Relaxed structures: Fd-3m C(100) on P4/nmm LaSF(101)

10 cells of C(100) on 2 of LaSF(101), with [021] along [10-1]; the film is strained by +1.5% and +0.8% in the plane and −0.2% along its normal. The learned potential PET-MAD placed the film on the substrate, for up to three pairs of terminations. DFT then relaxed up to 6 Å on each side of the interface, with the rest of the substrate held and the rest of the film rigid, and the same atoms of each slab alone.

The interface (C160F24H20La24S24), relaxed in r2SCAN+rVV10:
252
Lattice="0 8.023 0 -8.0772 0 0 0 0 50.4" pbc="T T F"
S -6.052 1.739 7.338
S -2.013 1.739 7.338
F -6.063 5.128 7.797
F -2.025 5.128 7.797
La -8.074 3.432 8.468
La -4.035 3.432 8.468
La -6.06 7.359 8.814
La -2.021 7.359 8.814
F -4.043 6.023 9.38
F -0.004 6.023 9.38
S -4.039 0.999 10.119
S -0.001 0.999 10.119
S -6.057 3.841 10.725
S -2.018 3.841 10.725
F -6.057 6.922 11.292
F -2.019 6.922 11.292
La -4.039 5.497 12.07
La 0 5.497 12.07
La -6.058 1.307 12.245
La -2.019 1.307 12.245
F -4.039 7.914 13.041
F 0 7.914 13.041
S -4.039 2.993 13.571
S 0 2.993 13.571
S -6.058 5.829 14.256
S -2.019 5.829 14.256
F -6.058 0.908 14.786
F -2.019 0.908 14.786
La -4.039 7.556 15.587
La 0 7.556 15.587
La -6.058 3.299 15.73
La -2.019 3.299 15.73
F -4.039 1.924 16.531
F 0 1.924 16.531
S -4.039 5.026 17.061
S 0 5.026 17.061
S -6.058 7.862 17.746
S -2.019 7.862 17.746
F -6.058 2.941 18.276
F -2.019 2.941 18.276
La -4.039 1.566 19.077
La 0 1.566 19.077
La -6.058 5.332 19.22
La -2.019 5.332 19.22
F -4.039 3.957 20.021
F 0 3.957 20.021
S -4.039 7.059 20.55
S 0 7.059 20.55
S -6.058 1.872 21.235
S -2.019 1.872 21.235
F -6.058 4.974 21.765
F -2.019 4.974 21.765
La -4.036 3.611 22.587
La -0.006 3.556 22.577
La -6.059 7.358 22.687
La -2.054 7.365 22.699
F -4.053 5.976 23.54
F -0.035 5.954 23.475
S -0.044 1.008 24.013
S -4.03 1.077 23.997
S -6.068 3.832 24.686
S -2.008 3.832 24.886
F -6.109 6.889 25.293
F -2.119 6.89 25.37
La -0.085 5.728 25.963
La -6.056 1.247 26.191
La -4.207 5.559 26.227
La -2.096 1.223 26.289
F -4.119 7.868 26.646
F -0.043 7.983 26.752
S -3.901 2.902 27.688
S -6.997 4.026 27.705
C -3.443 1.558 28.75
C -7.463 5.429 28.713
C -6.019 1.18 28.779
C -4.899 5.802 28.761
C -4.38 4.251 28.949
C -0.85 1.786 28.955
C -6.543 2.736 28.957
C -1.998 5.233 28.983
C -2.446 6.565 28.989
C -0.4 0.45 29.061
C -7.081 0.398 29.63
C -4.671 1.161 29.595
C -2.244 1.86 29.642
C -0.594 5.136 29.617
C -6.247 5.819 29.579
C -3.841 6.586 29.622
C -7.862 2.606 29.724
C -3.06 4.382 29.714
C -1.42 7.507 29.661
C -5.458 3.491 29.768
C -2.601 3.114 30.524
C -0.239 3.88 30.517
C -6.645 7.117 30.45
C -4.277 7.888 30.453
C -1.922 0.657 30.593
C -4.999 2.305 30.613
C -5.918 4.68 30.608
C -0.923 6.337 30.585
C -7.466 1.494 30.687
C -3.458 5.504 30.68
C -3.081 0.264 31.443
C -1.421 3.498 31.435
C -7.841 6.72 31.44
C -5.462 7.504 31.387
C -0.635 1.079 31.496
C -6.245 1.891 31.505
C -3.818 2.699 31.463
C -7.102 4.292 31.459
C -4.675 5.096 31.503
C -2.209 5.915 31.489
C -5.853 0.68 32.343
C -3.444 1.484 32.345
C -7.477 5.503 32.344
C -5.069 6.308 32.343
C -1.03 2.293 32.352
C -6.676 3.093 32.364
C -4.245 3.895 32.365
C -1.815 4.699 32.35
C -2.64 7.107 32.356
C -0.206 7.905 32.355
C -7.077 0.285 33.238
C -4.654 1.087 33.238
C -2.23 1.89 33.238
C -7.884 2.692 33.238
C -5.461 3.494 33.238
C -3.038 4.296 33.238
C -0.615 5.099 33.238
C -6.269 5.901 33.238
C -3.846 6.703 33.238
C -1.423 7.506 33.238
C -1.827 0.686 34.126
C -7.481 1.488 34.126
C -5.057 2.291 34.126
C -2.634 3.093 34.126
C -0.211 3.895 34.126
C -5.865 4.698 34.126
C -3.442 5.5 34.126
C -1.019 6.302 34.126
C -6.673 7.105 34.126
C -4.25 7.907 34.126
C -3.038 0.285 35.014
C -0.615 1.087 35.014
C -6.269 1.89 35.014
C -3.846 2.692 35.014
C -1.423 3.494 35.014
C -7.077 4.296 35.014
C -4.654 5.099 35.014
C -2.23 5.901 35.014
C -7.884 6.703 35.014
C -5.461 7.506 35.014
C -5.865 0.686 35.902
C -3.442 1.488 35.902
C -1.019 2.291 35.902
C -6.673 3.093 35.902
C -4.25 3.895 35.902
C -1.827 4.698 35.902
C -7.481 5.5 35.902
C -5.057 6.302 35.902
C -2.634 7.105 35.902
C -0.211 7.907 35.902
C -7.077 0.285 36.79
C -4.654 1.087 36.79
C -2.23 1.89 36.79
C -7.884 2.692 36.79
C -5.461 3.494 36.79
C -3.038 4.296 36.79
C -0.615 5.099 36.79
C -6.269 5.901 36.79
C -3.846 6.703 36.79
C -1.423 7.506 36.79
C -1.827 0.686 37.677
C -7.481 1.488 37.677
C -5.057 2.291 37.677
C -2.634 3.093 37.677
C -0.211 3.895 37.677
C -5.865 4.698 37.677
C -3.442 5.5 37.677
C -1.019 6.302 37.677
C -6.673 7.105 37.677
C -4.25 7.907 37.677
C -3.038 0.285 38.561
C -0.615 1.088 38.561
C -6.269 1.89 38.561
C -3.846 2.692 38.561
C -1.423 3.495 38.561
C -7.077 4.297 38.561
C -4.654 5.099 38.561
C -2.231 5.902 38.561
C -7.885 6.704 38.561
C -5.461 7.506 38.561
C -5.865 0.686 39.446
C -3.442 1.489 39.446
C -1.019 2.291 39.446
C -6.673 3.093 39.446
C -4.25 3.896 39.446
C -1.826 4.698 39.446
C -7.48 5.5 39.446
C -5.057 6.303 39.446
C -2.634 7.105 39.446
C -0.211 7.907 39.446
C -7.077 0.288 40.327
C -4.654 1.09 40.327
C -2.231 1.892 40.327
C -7.885 2.695 40.327
C -5.462 3.497 40.327
C -3.039 4.299 40.327
C -0.616 5.101 40.327
C -6.27 5.904 40.327
C -3.846 6.706 40.327
C -1.423 7.508 40.327
C -1.828 0.693 41.225
C -7.482 1.495 41.225
C -5.059 2.297 41.225
C -2.636 3.099 41.225
C -0.213 3.902 41.225
C -5.867 4.704 41.225
C -3.444 5.506 41.225
C -1.021 6.309 41.225
C -6.675 7.111 41.225
C -4.252 7.913 41.225
C -2.991 0.144 42.056
C -0.567 0.946 42.056
C -6.221 1.749 42.056
C -3.798 2.551 42.056
C -1.375 3.353 42.056
C -7.029 4.156 42.056
C -4.606 4.958 42.056
C -2.183 5.76 42.056
C -7.837 6.562 42.056
C -5.414 7.365 42.056
H -5.912 0.791 42.308
H -3.489 1.593 42.308
H -1.065 2.395 42.308
H -6.72 3.197 42.308
H -4.296 4 42.308
H -1.873 4.802 42.308
H -7.527 5.604 42.308
H -5.104 6.407 42.308
H -2.681 7.209 42.308
H -0.258 8.011 42.308
H -3.11 0.525 43.072
H -0.687 1.327 43.072
H -6.341 2.13 43.072
H -3.918 2.932 43.072
H -1.495 3.734 43.072
H -7.149 4.537 43.072
H -4.726 5.339 43.072
H -2.302 6.141 43.072
H -7.956 6.944 43.072
H -5.533 7.746 43.072

The strained slab of Fd-3m C(100) alone (C160H20), relaxed in r2SCAN+rVV10:
180
Lattice="0 8.023 0 -8.0772 0 0 0 0 28" pbc="T T F"
C -4.367 3.993 6.857
C -0.329 8.007 6.858
C -5.78 0.059 7.038
C -3.329 0.905 7.039
C -1.29 2.768 7.044
C -6.923 3.607 7.048
C -1.741 4.071 7.037
C -7.368 4.914 7.039
C -5.331 6.778 7.046
C -2.884 7.62 7.049
C -7.184 0.14 7.669
C -4.71 0.931 7.707
C -2.309 1.84 7.717
C -7.992 2.736 7.713
C -5.508 3.491 7.651
C -3.145 4.15 7.668
C -0.671 4.94 7.709
C -6.348 5.849 7.718
C -3.954 6.75 7.713
C -1.469 7.505 7.654
C -7.556 1.458 8.542
C -5.147 2.212 8.533
C -3.52 5.469 8.538
C -1.11 6.222 8.531
C -1.829 0.686 8.656
C -2.8 2.989 8.661
C -5.866 4.694 8.655
C -6.835 7.002 8.66
C -4.331 7.853 8.749
C -0.292 3.838 8.751
C -6.345 1.829 9.449
C -2.31 5.838 9.445
C -0.658 1.045 9.509
C -3.964 2.614 9.514
C -4.697 5.057 9.508
C -8.002 6.628 9.509
C -3.094 0.236 9.555
C -1.529 3.422 9.556
C -7.133 4.252 9.555
C -5.566 7.433 9.557
C -5.959 0.628 10.397
C -3.526 1.428 10.418
C -1.096 2.233 10.418
C -6.741 3.033 10.396
C -4.331 3.837 10.399
C -1.921 4.641 10.397
C -7.566 5.444 10.418
C -5.134 6.243 10.419
C -2.701 7.041 10.396
C -0.292 7.847 10.399
C -7.157 0.225 11.292
C -4.734 1.028 11.292
C -2.311 1.83 11.292
C -7.965 2.632 11.292
C -5.542 3.434 11.292
C -3.119 4.237 11.292
C -0.696 5.039 11.292
C -6.349 5.841 11.292
C -3.926 6.644 11.292
C -1.503 7.446 11.292
C -1.907 0.626 12.18
C -7.561 1.429 12.18
C -5.138 2.231 12.18
C -2.715 3.033 12.18
C -0.292 3.836 12.18
C -5.946 4.638 12.18
C -3.522 5.44 12.18
C -1.099 6.243 12.18
C -6.753 7.045 12.18
C -4.33 7.847 12.18
C -3.119 0.225 13.068
C -0.696 1.028 13.068
C -6.349 1.83 13.068
C -3.926 2.632 13.068
C -1.503 3.434 13.068
C -7.157 4.237 13.068
C -4.734 5.039 13.068
C -2.311 5.841 13.068
C -7.965 6.644 13.068
C -5.542 7.446 13.068
C -5.946 0.626 13.956
C -3.522 1.429 13.956
C -1.099 2.231 13.956
C -6.753 3.033 13.956
C -4.33 3.836 13.956
C -1.907 4.638 13.956
C -7.561 5.44 13.956
C -5.138 6.243 13.956
C -2.715 7.045 13.956
C -0.292 7.847 13.956
C -7.157 0.225 14.844
C -4.734 1.028 14.844
C -2.311 1.83 14.844
C -7.965 2.632 14.844
C -5.542 3.434 14.844
C -3.119 4.237 14.844
C -0.696 5.039 14.844
C -6.349 5.841 14.844
C -3.926 6.644 14.844
C -1.503 7.446 14.844
C -1.907 0.626 15.731
C -7.561 1.429 15.731
C -5.138 2.231 15.731
C -2.715 3.033 15.731
C -0.292 3.836 15.731
C -5.946 4.638 15.731
C -3.522 5.44 15.731
C -1.099 6.243 15.731
C -6.753 7.045 15.731
C -4.33 7.847 15.731
C -3.119 0.226 16.615
C -0.696 1.028 16.615
C -6.35 1.83 16.615
C -3.926 2.633 16.615
C -1.503 3.435 16.615
C -7.157 4.237 16.615
C -4.734 5.04 16.615
C -2.311 5.842 16.615
C -7.965 6.644 16.615
C -5.542 7.447 16.615
C -5.945 0.627 17.5
C -3.522 1.429 17.5
C -1.099 2.231 17.5
C -6.753 3.034 17.5
C -4.33 3.836 17.5
C -1.907 4.638 17.5
C -7.561 5.441 17.5
C -5.138 6.243 17.5
C -2.715 7.045 17.5
C -0.291 7.847 17.5
C -7.158 0.228 18.381
C -4.735 1.03 18.381
C -2.312 1.833 18.381
C -7.966 2.635 18.381
C -5.542 3.437 18.381
C -3.119 4.239 18.381
C -0.696 5.042 18.381
C -6.35 5.844 18.381
C -3.927 6.646 18.381
C -1.504 7.449 18.381
C -1.909 0.633 19.279
C -7.563 1.435 19.279
C -5.14 2.237 19.279
C -2.717 3.04 19.279
C -0.293 3.842 19.279
C -5.947 4.644 19.279
C -3.524 5.447 19.279
C -1.101 6.249 19.279
C -6.755 7.051 19.279
C -4.332 7.854 19.279
C -3.071 0.084 20.11
C -0.648 0.887 20.11
C -6.302 1.689 20.11
C -3.879 2.491 20.11
C -1.456 3.294 20.11
C -7.11 4.096 20.11
C -4.686 4.898 20.11
C -2.263 5.7 20.11
C -7.917 6.503 20.11
C -5.494 7.305 20.11
H -5.992 0.731 20.363
H -3.569 1.533 20.363
H -1.146 2.336 20.363
H -6.8 3.138 20.363
H -4.377 3.94 20.363
H -1.954 4.742 20.363
H -7.608 5.545 20.363
H -5.185 6.347 20.363
H -2.761 7.149 20.363
H -0.338 7.952 20.363
H -3.191 0.465 21.126
H -0.767 1.268 21.126
H -6.421 2.07 21.126
H -3.998 2.872 21.126
H -1.575 3.675 21.126
H -7.229 4.477 21.126
H -4.806 5.279 21.126
H -2.383 6.082 21.126
H -8.037 6.884 21.126
H -5.614 7.686 21.126
